Relaxed structures: Pm-3m ScAl3(111) on Fm-3m Cu(111)

3 cells of ScAl3(111) on 16 of Cu(111), with [11-2] along [10-1]; the film is strained by +1.0% and +1.0% in the plane and −0.3% along its normal. The learned potential PET-MAD placed the film on the substrate, for up to three pairs of terminations. DFT then relaxed up to 6 Å on each side of the interface, with the rest of the substrate held and the rest of the film rigid, and the same atoms of each slab alone.

The interface (45 Al, 96 Cu and 15 Sc atoms), relaxed in r2SCAN+rVV10:
156
Lattice="10.0957 0 0 -5.0479 8.7432 0 0 0 35.84" pbc="T T F"
Cu 1.262 0.724 7.007
Cu 3.787 0.724 7.007
Cu 6.31 0.724 7.007
Cu 8.834 0.724 7.007
Cu 0.001 2.909 7.007
Cu 2.524 2.909 7.007
Cu 5.048 2.909 7.007
Cu 7.572 2.909 7.007
Cu -1.261 5.095 7.007
Cu 1.262 5.095 7.007
Cu 3.786 5.095 7.007
Cu 6.31 5.095 7.007
Cu -2.523 7.281 7.007
Cu 0.001 7.281 7.007
Cu 2.525 7.281 7.007
Cu 5.048 7.281 7.007
Cu 0 1.452 9.035
Cu 2.524 1.452 9.035
Cu 5.048 1.452 9.035
Cu 7.572 1.452 9.035
Cu -1.262 3.638 9.035
Cu 1.262 3.638 9.035
Cu 3.786 3.638 9.035
Cu 6.31 3.638 9.035
Cu -2.524 5.824 9.035
Cu 0 5.824 9.035
Cu 2.524 5.824 9.035
Cu 5.048 5.824 9.035
Cu -3.786 8.009 9.035
Cu -1.262 8.009 9.035
Cu 1.262 8.009 9.035
Cu 3.786 8.009 9.035
Cu 0.005 0.002 11.068
Cu 2.529 0.002 11.068
Cu 5.053 0.002 11.068
Cu 7.577 0.002 11.068
Cu -1.257 2.188 11.068
Cu 1.267 2.188 11.068
Cu 3.791 2.188 11.068
Cu 6.315 2.188 11.068
Cu -2.519 4.374 11.068
Cu 0.005 4.374 11.068
Cu 2.529 4.374 11.068
Cu 5.053 4.374 11.068
Cu -3.781 6.559 11.068
Cu -1.257 6.559 11.068
Cu 1.267 6.559 11.068
Cu 3.791 6.559 11.068
Cu 1.27 0.725 13.116
Cu 3.799 0.741 13.103
Cu 6.331 0.723 13.106
Cu 8.851 0.735 13.111
Cu 0.01 2.913 13.116
Cu 2.525 2.916 13.115
Cu 5.054 2.916 13.128
Cu 7.581 2.919 13.113
Cu -1.246 5.093 13.115
Cu 1.282 5.101 13.11
Cu 3.793 5.101 13.124
Cu 6.324 5.101 13.118
Cu -2.513 7.285 13.125
Cu 0.004 7.281 13.103
Cu 2.536 7.288 13.126
Cu 5.056 7.287 13.118
Cu 7.601 1.466 15.143
Cu 0.04 5.818 15.146
Cu -1.236 8.061 15.15
Cu 2.54 1.444 15.157
Cu 5.105 1.43 15.165
Cu 0.048 1.459 15.181
Cu -1.253 3.618 15.182
Cu 3.768 3.623 15.18
Cu 6.316 3.647 15.182
Cu 1.269 3.666 15.174
Cu -2.483 5.812 15.17
Cu 2.56 5.842 15.195
Cu 5.07 5.82 15.172
Cu -3.773 7.99 15.191
Cu 1.235 7.989 15.157
Cu 3.817 8.039 15.162
Cu -1.168 6.649 17.107
Cu 2.443 8.731 17.102
Cu -1.195 2.093 17.248
Cu 3.881 2.086 17.171
Cu 6.389 2.209 17.241
Cu 1.375 2.271 17.207
Cu 4.964 4.34 17.211
Cu -0.094 4.392 17.221
Cu -3.698 6.469 17.249
Cu 3.866 6.658 17.225
Cu -2.542 8.726 17.245
Cu 0.047 0.013 17.286
Cu 2.524 4.418 17.291
Cu 7.568 4.355 17.286
Cu 1.304 6.525 17.299
Cu 5.077 0.003 17.475
Al 0.741 1.506 19.387
Al -1.742 3.065 19.391
Al 0.869 4.457 19.408
Al 5.921 4.493 19.392
Al 3.285 5.866 19.406
Al 5.805 7.419 19.389
Al 3.394 0.109 19.495
Sc 8.358 0.097 19.504
Al 5.803 1.509 19.491
Sc 3.324 3.001 19.521
Sc -1.715 5.938 19.503
Al 0.777 7.427 19.519
Sc 1.628 0.094 21.8
Al 6.687 0.098 21.819
Al -0.883 1.572 21.796
Al 4.161 1.554 21.821
Al 1.62 3.003 21.803
Sc 6.686 3.017 21.801
Al -0.877 4.459 21.804
Al 4.176 4.486 21.802
Al -3.42 5.933 21.803
Sc 1.641 5.913 21.814
Al -0.884 7.386 21.817
Al 4.163 7.369 21.801
Al -0.044 0.099 24.155
Sc 5.004 0.098 24.157
Al 2.478 1.555 24.157
Al 7.527 1.558 24.161
Sc -0.044 3.013 24.157
Al 5.004 3.013 24.155
Al -2.57 4.469 24.157
Al 2.479 4.473 24.161
Al -0.044 5.928 24.155
Sc 5.004 5.927 24.157
Al -2.569 7.387 24.161
Al 2.478 7.383 24.157
Al 3.331 0.096 26.528
Sc 8.365 0.096 26.468
Al 5.835 1.546 26.529
Al 0.788 1.568 26.528
Al -1.716 3.01 26.528
Sc 3.317 3.01 26.468
Al 0.788 4.46 26.529
Al 5.836 4.482 26.528
Sc -1.73 5.925 26.468
Al 3.331 5.925 26.528
Al 0.788 7.396 26.528
Al 5.835 7.374 26.529
Sc 1.632 0.099 28.838
Sc 6.68 3.014 28.838
Sc 1.632 5.928 28.838
Al 6.656 0.1 28.909
Al 4.175 1.529 28.914
Al -0.875 1.583 28.911
Al 1.608 3.015 28.909
Al -0.873 4.444 28.914
Al 4.172 4.497 28.911
Al 6.656 5.929 28.909
Al -0.875 7.412 28.911
Al 4.175 7.358 28.914

The strained slab of Pm-3m ScAl3(111) alone (45 Al and 15 Sc atoms), relaxed in r2SCAN+rVV10:
60
Lattice="10.0957 0 0 -5.0479 8.7432 0 0 0 23.04" pbc="T T F"
Al 3.34 0.112 6.712
Al 5.819 1.543 6.705
Al 0.773 1.594 6.713
Al -1.708 3.027 6.712
Al 0.771 4.457 6.705
Al 5.82 4.509 6.713
Al 3.34 5.941 6.712
Al 0.773 7.423 6.713
Al 5.82 7.372 6.705
Sc 8.358 0.111 6.854
Sc 3.311 3.025 6.854
Sc -1.737 5.939 6.854
Al 6.654 0.114 9.148
Al 4.167 1.55 9.148
Al -0.885 1.587 9.142
Al 1.606 3.029 9.148
Al -0.881 4.464 9.148
Al 4.163 4.502 9.142
Al 6.654 5.943 9.148
Al -0.885 7.416 9.142
Al 4.167 7.378 9.148
Sc 1.629 0.111 9.192
Sc 6.677 3.026 9.192
Sc 1.629 5.94 9.192
Al -0.053 0.113 11.516
Sc 4.996 0.113 11.519
Al 2.47 1.569 11.519
Al 7.518 1.573 11.523
Sc -0.052 3.027 11.519
Al 4.995 3.028 11.516
Al -2.578 4.483 11.519
Al 2.47 4.487 11.523
Al -0.053 5.942 11.516
Sc 4.996 5.941 11.519
Al -2.578 7.401 11.523
Al 2.47 7.398 11.519
Sc 8.357 0.11 13.83
Sc 3.309 3.025 13.83
Sc -1.739 5.939 13.83
Al 3.323 0.11 13.889
Al 0.78 1.582 13.89
Al 5.827 1.56 13.89
Al -1.725 3.025 13.889
Al 0.779 4.474 13.89
Al 5.828 4.496 13.89
Al 3.323 5.939 13.889
Al 0.78 7.411 13.89
Al 5.827 7.388 13.89
Sc 1.624 0.114 16.2
Sc 6.672 3.028 16.2
Sc 1.624 5.942 16.2
Al 6.648 0.115 16.271
Al 4.166 1.543 16.275
Al -0.884 1.597 16.273
Al 1.6 3.029 16.271
Al -0.882 4.458 16.275
Al 4.164 4.511 16.273
Al 6.648 5.943 16.271
Al -0.884 7.426 16.273
Al 4.166 7.372 16.275
